Relaxed structures: P21/c As2Se3(010) on Fd-3m La2Zr2O7(110)

3 cells of As2Se3(010) on 2 of La2Zr2O7(110), with [001] along [1-1-2]; the film is strained by +3.0% and +2.0% in the plane and −1.2% along its normal. The learned potential PET-MAD placed the film on the substrate, for up to three pairs of terminations. DFT then relaxed up to 6 Å on each side of the interface, with the rest of the substrate held and the rest of the film rigid, and the same atoms of each slab alone.

The strained slab of P21/c As2Se3(010) alone (60 As and 90 Se atoms), relaxed in r2SCAN+rVV10:
150
Lattice="7.6252 10.7837 0 -7.6252 10.7837 0 0 0 35.84" pbc="T T F"
Se 2.287 6.38 6.514
Se -0.255 9.974 6.514
Se -2.796 13.569 6.513
Se 5.354 13.972 6.647
Se 2.812 17.566 6.65
Se 0.271 21.161 6.649
As 2.776 8.616 7.332
As 0.235 12.21 7.332
As -2.307 15.804 7.332
Se 1.144 3.139 7.518
Se -1.398 6.733 7.519
Se -3.939 10.328 7.519
As 5.617 10.654 7.458
As 3.077 14.248 7.458
As 0.534 17.843 7.459
Se 4.97 8.523 8.48
Se 2.428 12.117 8.481
Se -0.114 15.711 8.481
As 1.789 5.259 8.582
As -0.752 8.853 8.582
As -3.293 12.448 8.582
As -1.005 3.256 8.678
As -3.546 6.85 8.68
As -6.087 10.445 8.679
Se 1.525 8.541 9.374
Se -1.017 12.136 9.374
Se -3.559 15.731 9.373
Se 6.098 11.79 9.524
Se 3.556 15.385 9.525
Se 1.014 18.98 9.525
Se 1.575 2.846 11.405
Se -0.967 6.441 11.405
Se -3.509 10.035 11.405
Se 3.666 9.706 11.675
Se 1.125 13.301 11.675
Se -1.417 16.895 11.675
As -1.452 4.202 12.272
As -3.994 7.796 12.272
As -6.536 11.391 12.272
Se 2.751 6.141 12.494
As 5.926 9.371 12.469
Se 0.209 9.735 12.494
As 3.385 12.965 12.469
Se -2.333 13.33 12.494
As 0.843 16.56 12.469
As 2.108 3.975 13.489
As -0.434 7.569 13.489
As -2.976 11.164 13.489
Se 6.567 11.53 13.476
Se 4.025 15.125 13.476
Se 1.483 18.719 13.476
As 2.36 9.601 13.692
As -0.181 13.196 13.692
As -2.723 16.79 13.692
Se -0.149 4.308 14.294
Se -2.691 7.903 14.294
Se -5.232 11.497 14.294
Se 5.402 8.241 14.556
Se 2.86 11.835 14.556
Se 0.318 15.43 14.556
Se 2.28 6.349 16.341
Se -0.262 9.944 16.341
Se -2.804 13.538 16.341
Se 5.271 13.865 16.602
Se 2.73 17.459 16.602
Se 0.188 21.054 16.602
As 2.762 8.585 17.217
As 0.22 12.18 17.217
As -2.321 15.775 17.217
Se 1.099 3.053 17.422
Se -1.443 6.648 17.422
Se -3.985 10.242 17.422
As 5.559 10.613 17.417
As 3.017 14.208 17.417
As 0.475 17.802 17.417
As 1.747 5.214 18.425
Se 4.916 8.448 18.41
As -0.794 8.809 18.425
Se 2.374 12.043 18.41
As -3.336 12.404 18.425
Se -0.168 15.638 18.41
As -1.054 3.19 18.622
As -3.595 6.784 18.622
As -6.137 10.379 18.622
Se 1.459 8.474 19.236
Se -1.083 12.068 19.236
Se -3.625 15.663 19.236
Se 6.089 11.741 19.505
Se 3.547 15.336 19.505
Se 1.005 18.93 19.505
Se 1.575 2.846 21.271
Se -0.967 6.441 21.271
Se -3.509 10.035 21.271
Se 3.666 9.706 21.54
Se 1.125 13.301 21.54
Se -1.417 16.895 21.54
As -1.452 4.202 22.138
As -3.994 7.796 22.138
As -6.536 11.391 22.138
As 5.926 9.371 22.335
As 3.385 12.965 22.335
As 0.843 16.56 22.335
Se 2.751 6.141 22.359
Se 0.209 9.735 22.359
Se -2.333 13.33 22.359
Se 6.567 11.53 23.342
Se 4.025 15.125 23.342
Se 1.483 18.719 23.342
As 2.108 3.975 23.354
As -0.434 7.569 23.354
As -2.976 11.164 23.354
As 2.36 9.601 23.558
As -0.181 13.196 23.558
As -2.723 16.79 23.558
Se -0.149 4.308 24.159
Se -2.691 7.903 24.159
Se -5.232 11.497 24.159
Se 5.402 8.241 24.422
Se 2.86 11.835 24.422
Se 0.318 15.43 24.422
Se 2.308 6.424 26.311
Se -0.233 10.018 26.311
Se -2.775 13.613 26.311
Se 5.328 13.943 26.456
Se 2.786 17.537 26.456
Se 0.245 21.132 26.456
As 2.795 8.674 27.176
As 0.253 12.268 27.176
As -2.289 15.863 27.176
As 5.597 10.685 27.279
As 3.055 14.28 27.279
As 0.513 17.875 27.279
Se 1.162 3.142 27.396
Se -1.38 6.737 27.396
Se -3.921 10.331 27.396
Se 4.954 8.543 28.309
Se 2.413 12.137 28.309
Se -0.129 15.732 28.309
As 1.802 5.296 28.38
As -0.74 8.891 28.38
As -3.282 12.485 28.38
As -1.05 3.259 28.498
As -3.591 6.854 28.498
As -6.133 10.448 28.498
Se 1.529 8.577 29.209
Se -1.013 12.172 29.209
Se -3.554 15.766 29.209
Se 6.123 11.8 29.337
Se 3.582 15.395 29.337
Se 1.04 18.989 29.337
